Relaxed structures from a DFT study of one Co atom on free-standing monolayer h-BN with a single B vacancy whose 3 rim atoms are replaced by O

They can include metastable forms and reference structures, such as a clean host or a free molecule. Learned potentials proposed many of the starting structures, and made any amorphous part.

A slab (B35CoN33O3, net moment 1 μB), relaxed in r2SCAN+rVV10:
72
Lattice="14.9964 0 0 -7.4982 12.9873 0 0 0 14" pbc="T T F"
B 5.001 0 5.891
B 7.497 0.001 5.888
B 9.993 0 5.889
N 2.46 1.422 5.889
N 4.987 1.441 5.89
N 7.497 1.444 5.891
N 10.008 1.441 5.889
N 12.535 1.422 5.886
O -0.001 1.543 5.883
B -1.218 2.174 5.887
B 1.216 2.174 5.888
B 3.723 2.15 5.89
B 6.242 2.163 5.893
B 8.752 2.163 5.892
B 11.271 2.15 5.889
N -1.251 3.616 5.886
N 1.249 3.616 5.887
N 3.741 3.598 5.89
N 6.246 3.606 5.895
N 8.749 3.606 5.895
N 11.254 3.598 5.888
B -2.5 4.33 5.888
B -0.001 4.337 5.887
B 2.498 4.33 5.889
B 4.994 4.323 5.894
B 7.497 4.327 5.9
B 10.001 4.323 5.893
N -2.501 5.772 5.886
N -0.001 5.777 5.884
N 2.499 5.772 5.886
N 4.998 5.77 5.894
N 7.497 5.773 5.907
N 9.997 5.77 5.894
B -1.251 6.494 5.884
B 1.249 6.494 5.884
B 3.748 6.491 5.891
B 6.248 6.494 5.906
B 8.747 6.494 5.906
B 11.246 6.491 5.891
N -3.749 7.934 5.889
N -1.25 7.936 5.881
N 1.248 7.936 5.881
N 3.747 7.934 5.889
N 6.248 7.943 5.915
N 8.746 7.943 5.915
B -4.995 8.654 5.906
B -2.498 8.656 5.885
B -0.001 8.658 5.881
B 2.496 8.656 5.884
B 4.993 8.654 5.905
N -4.988 10.096 5.905
N -2.494 10.098 5.883
N -0.001 10.101 5.88
N 2.492 10.098 5.882
N 4.986 10.096 5.902
B -3.738 10.82 5.894
B -1.248 10.823 5.883
B 1.246 10.823 5.883
B 3.735 10.82 5.892
O -6.16 12.221 5.909
O 6.158 12.22 5.902
N -3.741 12.262 5.894
N -1.249 12.266 5.886
N 1.247 12.266 5.885
N 3.739 12.262 5.892
B -5.003 12.96 5.898
B 5.001 12.96 5.894
B 7.497 8.666 5.972
N 7.497 10.15 6.006
B -6.205 10.858 5.957
B 6.202 10.858 5.952
Co 7.496 10.11 8.12

A slab (B35CoN33O3, net moment 1 μB), relaxed in r2SCAN+rVV10:
72
Lattice="14.9964 0 0 -7.4982 12.9873 0 0 0 14" pbc="T T F"
B 5.006 0.004 6.219
B 7.503 0.005 6.224
B 10 0.004 6.217
N 2.469 1.426 6.182
N 4.993 1.446 6.208
N 7.503 1.448 6.214
N 10.013 1.446 6.206
N 12.537 1.426 6.18
O 0.005 1.538 6.183
B -1.224 2.183 6.202
B 1.234 2.183 6.203
B 3.733 2.156 6.201
B 6.248 2.168 6.212
B 8.758 2.168 6.212
B 11.273 2.156 6.199
N -1.245 3.618 6.211
N 1.254 3.618 6.212
N 3.747 3.603 6.209
N 6.252 3.611 6.211
N 8.754 3.611 6.21
N 11.259 3.603 6.207
B -2.497 4.335 6.218
B 0.005 4.341 6.223
B 2.506 4.335 6.219
B 5 4.329 6.215
B 7.503 4.333 6.214
B 10.005 4.329 6.214
N -2.496 5.777 6.229
N 0.005 5.78 6.235
N 2.505 5.777 6.23
N 5.004 5.775 6.221
N 7.503 5.778 6.216
N 10.002 5.776 6.221
B -3.746 6.497 6.229
B -1.246 6.499 6.238
B 1.256 6.499 6.239
B 3.755 6.497 6.23
B 6.255 6.502 6.219
B 8.751 6.502 6.219
N -3.745 7.939 6.233
N -1.245 7.941 6.245
N 1.254 7.941 6.245
N 3.754 7.939 6.233
N 6.257 7.95 6.216
N 8.749 7.95 6.216
B -4.993 8.659 6.225
B -2.494 8.661 6.241
B 0.005 8.662 6.247
B 2.504 8.66 6.241
B 5.003 8.659 6.225
B 7.503 8.686 6.208
N -4.988 10.102 6.219
N -2.492 10.103 6.238
N 0.005 10.105 6.243
N 2.501 10.103 6.237
N 4.998 10.102 6.219
N 7.503 10.146 6.187
B -6.221 10.837 6.208
B -3.737 10.822 6.228
B -1.243 10.827 6.238
B 1.253 10.827 6.238
B 3.747 10.822 6.227
B 6.23 10.837 6.207
O -6.165 12.224 6.182
O 6.174 12.224 6.179
N -3.739 12.266 6.215
N -1.244 12.27 6.227
N 1.254 12.27 6.227
N 3.748 12.266 6.213
B -4.992 12.966 6.204
B 5.002 12.966 6.202
Co 0.002 0 7.821
